Relaxed point defects in TaSi2 (P6422)

Each is one defect in a periodic cell, named by the atoms that it adds and removes. Nearby atoms may have rearranged, and its site needn't be the most stable one. Unless it was free, the lattice is the bulk crystal's, which may come from another functional.

Re in place of one Ta atom (ReSi48Ta23), relaxed in r2SCAN:
72
Lattice="4.7795 8.2783 0 4.7795 -8.2783 0 0 0 -13.1106" pbc="T T T"
Ta 4.779 -4.139 -13.108
Si 4.764 1.314 -13.101
Si 4.795 6.964 -13.101
Ta 3.607 -6.215 -10.936
Si 6.038 -4.799 -10.931
Si 3.521 -3.48 -10.931
Ta 5.952 -2.063 -10.936
Si 8.427 -0.656 -10.927
Si 3.62 -0.637 -10.944
Si 1.159 0.637 -10.944
Si 5.911 0.656 -10.927
Ta 3.598 2.084 -10.921
Si 6.024 3.48 -10.924
Si 3.535 4.798 -10.924
Ta 5.961 6.195 -10.921
Si 3.527 -4.8 -8.744
Si 6.032 -3.479 -8.744
Ta 3.582 -2.066 -8.748
Si 1.139 -0.657 -8.742
Si 5.911 -0.657 -8.743
Si 3.641 0.657 -8.742
Si 8.427 0.657 -8.743
Ta 1.197 2.066 -8.748
Ta 5.972 2.066 -8.743
Si 3.523 3.484 -8.737
Si 6.036 4.795 -8.737
Ta 3.587 6.212 -8.743
Si 4.782 -6.965 -6.556
Ta 4.779 -4.139 -6.556
Si 2.39 -2.824 -6.555
Si 7.169 -2.824 -6.555
Si 4.777 -1.313 -6.556
Ta 2.39 0 -6.555
Ta 7.169 0 -6.555
Si 4.777 1.313 -6.554
Si 2.39 2.824 -6.555
Si 7.169 2.824 -6.555
Ta 4.779 4.139 -6.555
Si 4.782 6.965 -6.554
Ta 3.587 -6.212 -4.368
Si 6.036 -4.795 -4.373
Si 3.523 -3.484 -4.373
Ta 1.197 -2.066 -4.363
Ta 5.972 -2.066 -4.368
Si 3.641 -0.657 -4.368
Si 8.427 -0.657 -4.368
Si 1.139 0.657 -4.368
Si 5.911 0.657 -4.368
Ta 3.582 2.066 -4.363
Si 6.032 3.479 -4.367
Si 3.527 4.8 -4.367
Ta 5.961 -6.195 -2.19
Si 3.535 -4.798 -2.187
Si 6.024 -3.48 -2.187
Ta 3.598 -2.084 -2.19
Si 5.911 -0.656 -2.183
Si 1.159 -0.637 -2.167
Si 3.62 0.637 -2.167
Si 8.427 0.656 -2.183
Ta 5.952 2.063 -2.174
Si 3.521 3.48 -2.179
Si 6.038 4.799 -2.179
Ta 3.607 6.215 -2.174
Si 4.795 -6.964 -0.01
Si 2.39 -2.817 0
Si 7.169 -2.825 0
Si 4.764 -1.314 -0.01
Re 2.39 0 0
Ta 7.169 0 0
Si 2.39 2.817 0
Si 7.169 2.825 0
Ta 4.779 4.139 -0.003

Re in place of one Si atom (ReSi47Ta24), relaxed in r2SCAN:
72
Lattice="4.7795 8.2783 0 4.7795 -8.2783 0 0 0 -13.1106" pbc="T T T"
Si 2.39 -2.85 -13.109
Ta 2.385 -0.005 -13.09
Si 2.33 2.779 -13.094
Ta 3.59 -6.19 -10.854
Si 6.019 -4.809 -10.908
Si 3.537 -3.485 -10.915
Ta 5.991 -2.059 -10.927
Si 3.648 -0.651 -10.909
Si 8.444 -0.654 -10.929
Si 1.141 0.661 -10.907
Si 5.937 0.663 -10.917
Ta 3.608 2.075 -10.921
Si 6.051 3.478 -10.928
Si 3.534 4.794 -10.921
Ta 5.973 6.198 -10.921
Ta 5.966 -6.2 -8.724
Si 3.53 -4.787 -8.711
Si 6.033 -3.473 -8.74
Ta 3.582 -2.064 -8.738
Si 1.136 -0.653 -8.736
Si 5.916 -0.655 -8.74
Si 8.429 0.647 -8.717
Si 3.649 0.668 -8.734
Ta 5.982 2.069 -8.73
Si 3.523 3.48 -8.738
Si 6.035 4.794 -8.729
Ta 3.588 6.206 -8.732
Si 4.779 -6.971 -6.555
Ta 4.779 -4.134 -6.555
Si 2.391 -2.826 -6.554
Si 7.167 -2.826 -6.556
Si 4.779 -1.311 -6.555
Ta 2.395 -0.005 -6.558
Ta 7.164 -0.005 -6.553
Si 4.779 1.314 -6.555
Si 2.39 2.831 -6.558
Si 7.169 2.831 -6.553
Ta 4.779 4.146 -6.555
Si 4.779 6.964 -6.555
Ta 3.593 -6.2 -4.386
Si 6.029 -4.787 -4.4
Si 3.526 -3.473 -4.371
Ta 5.977 -2.064 -4.373
Si 3.643 -0.655 -4.371
Si 8.423 -0.653 -4.375
Si 1.13 0.647 -4.393
Si 5.91 0.668 -4.377
Ta 3.577 2.069 -4.381
Si 6.036 3.48 -4.372
Si 3.524 4.794 -4.382
Ta 5.971 6.206 -4.378
Ta 5.969 -6.19 -2.257
Si 3.54 -4.809 -2.203
Si 6.022 -3.485 -2.196
Ta 3.568 -2.059 -2.184
Si 1.115 -0.654 -2.181
Si 5.911 -0.651 -2.202
Si 3.622 0.663 -2.193
Si 8.418 0.661 -2.204
Ta 5.951 2.075 -2.189
Si 3.508 3.478 -2.183
Si 6.025 4.794 -2.19
Ta 3.586 6.198 -2.189
Re 4.779 -6.927 0
Ta 4.779 -4.14 0
Si 7.169 -2.85 -0.002
Si 4.779 -1.318 0
Ta 7.174 -0.005 -0.021
Si 4.779 1.318 0
Si 7.229 2.779 -0.016
Ta 4.779 4.122 0
Si 4.779 6.981 0
